Relaxed surfaces of Sb11Nb40Te4Rb2I2 (Imm2)

Miller indices refer to the conventional cell with roughly a = 5.3 Å, b = 91.5 Å, c = 5.3 Å. A slab's termination, or an adsorbate's site, needn't be the most stable one. Unless it was free, the lattice is the bulk crystal's, which may come from another functional.

A (110) slab (6 I, 120 Nb, 6 Rb, 33 Sb and 12 Te atoms), relaxed in r2SCAN+rVV10 with the first 89 atoms held:
177
Lattice="5.2311 0 0 2.6155 46.1973 0 0 0 32.6908" pbc="T T F"
Nb 2.614 16.06 12.404
Nb 2.632 39.918 12.378
Nb 2.633 37.288 12.529
Sb 5.249 38.613 12.453
Nb 2.628 10.888 12.722
Nb 2.618 34.652 12.68
Nb 2.621 32.007 12.831
Sb 5.244 33.405 12.751
Nb 2.635 5.638 13.019
Te 5.023 28.267 13.045
Nb 2.395 29.436 12.978
I 2.383 25.2 13.221
Nb 2.636 0.377 13.319
Rb 2.384 21.6 13.427
Nb 5.251 41.314 13.621
Te 5.227 16.349 13.727
Nb 1.303 13.644 13.882
Nb 3.944 13.66 13.881
Nb 5.244 36.063 13.926
Sb 5.242 10.983 14.035
Nb 3.94 8.35 14.185
Nb 1.324 8.353 14.185
Nb 5.23 30.889 14.199
Sb 5.251 5.716 14.336
Nb 1.328 3.085 14.487
Nb 3.943 3.084 14.487
Sb 5.252 0.453 14.637
Nb 3.944 44.017 14.788
Nb 6.559 44.018 14.788
Sb 2.635 41.386 14.939
Nb 2.614 16.213 15.075
Nb 3.94 38.75 15.089
Nb 6.556 38.752 15.089
Sb 2.626 36.119 15.24
Nb 2.628 11.039 15.349
Nb 6.56 33.442 15.393
Nb 3.919 33.458 15.392
Te 2.611 30.753 15.547
Nb 2.635 5.789 15.654
Rb 5 25.502 15.848
Nb 2.636 0.528 15.956
I 4.999 21.903 16.054
Te 2.407 18.836 16.229
Nb 5.011 17.666 16.296
Nb 5.251 41.465 16.256
Nb 5.237 15.095 16.443
Sb 2.629 13.697 16.523
Nb 5.234 12.45 16.595
Nb 5.244 36.214 16.552
Nb 5.249 9.814 16.746
Sb 2.634 8.49 16.821
Nb 5.247 7.184 16.896
Nb 5.23 31.042 16.871
Nb 5.251 4.547 17.047
Sb 2.635 3.233 17.122
Nb 5.251 1.923 17.197
Nb 2.636 45.481 17.348
Sb 5.251 44.171 17.423
Nb 2.635 42.857 17.498
Nb 2.632 40.22 17.649
Nb 2.614 16.362 17.675
Sb 5.249 38.914 17.724
Nb 2.633 37.59 17.8
Nb 2.628 11.19 17.993
Sb 5.244 33.707 18.022
Nb 2.618 34.954 17.951
Nb 2.621 32.309 18.102
Nb 2.395 29.738 18.249
Nb 2.635 5.939 18.289
Te 5.023 28.568 18.316
I 2.383 25.501 18.492
Nb 2.636 0.679 18.589
Rb 2.384 21.902 18.698
Nb 5.251 41.615 18.892
Te 5.227 16.651 18.998
Nb 1.303 13.945 19.153
Nb 3.944 13.962 19.152
Nb 5.244 36.365 19.196
Sb 5.242 11.285 19.305
Nb 1.324 8.654 19.456
Nb 3.94 8.651 19.456
Nb 5.23 31.191 19.47
Sb 5.251 6.018 19.607
Nb 1.328 3.387 19.757
Nb 3.943 3.386 19.758
Sb 5.252 0.754 19.908
Nb 3.944 44.319 20.059
Nb 6.559 44.32 20.059
Sb 2.635 41.688 20.209
I 2.392 25.1 8.238
Te 5.23 15.742 8.355
Sb 5.243 10.567 8.648
Rb 2.432 21.717 8.581
Nb 1.369 13.181 8.832
Nb 3.88 13.175 8.836
Sb 5.247 5.363 8.962
Nb 1.375 7.99 9.117
Nb 3.889 7.989 9.12
Sb 0.022 0.131 9.266
Nb 1.378 2.769 9.42
Nb 3.892 2.768 9.42
Sb 2.634 41.088 9.565
Nb 2.616 15.67 9.698
Nb 3.994 43.724 9.719
Nb 6.509 43.725 9.72
Nb 2.627 10.654 9.945
Sb 2.628 35.846 9.857
Nb 3.978 38.478 9.981
Nb 6.521 38.483 9.983
Nb 2.632 5.453 10.244
Te 2.619 30.609 10.235
Nb 3.968 33.241 10.3
Nb 6.527 33.245 10.308
Nb 2.638 0.209 10.542
Rb 5.007 25.339 10.587
Te 2.597 18.404 10.72
Nb 5.249 41.163 10.836
Nb 5.219 17.246 10.95
I 5.049 21.633 10.945
Nb 5.237 14.768 11.147
Nb 5.244 35.923 11.126
Nb 5.239 12.096 11.297
Sb 2.623 13.349 11.356
Nb 5.247 9.493 11.474
Nb 5.246 30.836 11.508
Nb 5.246 6.855 11.609
Sb 2.631 8.177 11.637
Nb 5.25 4.241 11.77
Nb 5.252 1.601 11.914
Sb 2.636 2.93 11.936
Nb 2.636 45.185 12.067
Nb 2.635 42.54 12.217
Sb 5.251 43.872 12.237
Nb 3.951 39.029 20.392
Nb 6.544 39.078 20.388
Nb 2.648 16.582 20.473
Sb 2.615 36.406 20.467
Nb 2.604 11.358 20.646
Nb 6.563 33.709 20.683
Nb 3.945 33.778 20.69
Te 2.577 30.993 20.795
Rb 5.002 25.529 20.913
Nb 2.663 6.094 20.956
I 4.991 21.918 21.116
Nb 2.61 0.832 21.255
Nb 5.295 15.361 21.544
Nb 4.92 18.089 21.48
Nb 5.28 41.766 21.566
Nb 5.291 12.694 21.802
Nb 5.275 10.158 21.937
Sb 2.677 14.047 21.889
Te 2.332 19.052 21.919
Nb 5.208 36.49 21.863
Nb 5.232 7.434 22.092
Nb 5.232 4.893 22.239
Sb 2.638 8.801 22.169
Nb 5.254 31.274 22.246
Nb 5.272 2.175 22.392
Sb 2.637 3.541 22.472
Nb 2.658 45.828 22.537
Nb 2.615 43.112 22.691
Nb 2.608 40.556 22.844
Sb 5.252 44.477 22.773
Nb 3.415 16.667 22.959
Nb 2.658 37.839 22.971
Nb 2.315 11.487 23.122
Nb 2.676 35.277 23.123
Sb 5.25 39.209 23.098
Nb 2.661 32.576 23.202
Nb 2.968 6.234 23.431
Nb 2.402 29.969 23.439
Sb 5.285 33.941 23.414
Nb 2.3 0.974 23.729
Te 5.06 28.785 23.772
Nb 5.626 41.912 24.038
Nb 4.818 36.632 24.328
Nb 5.901 31.353 24.71
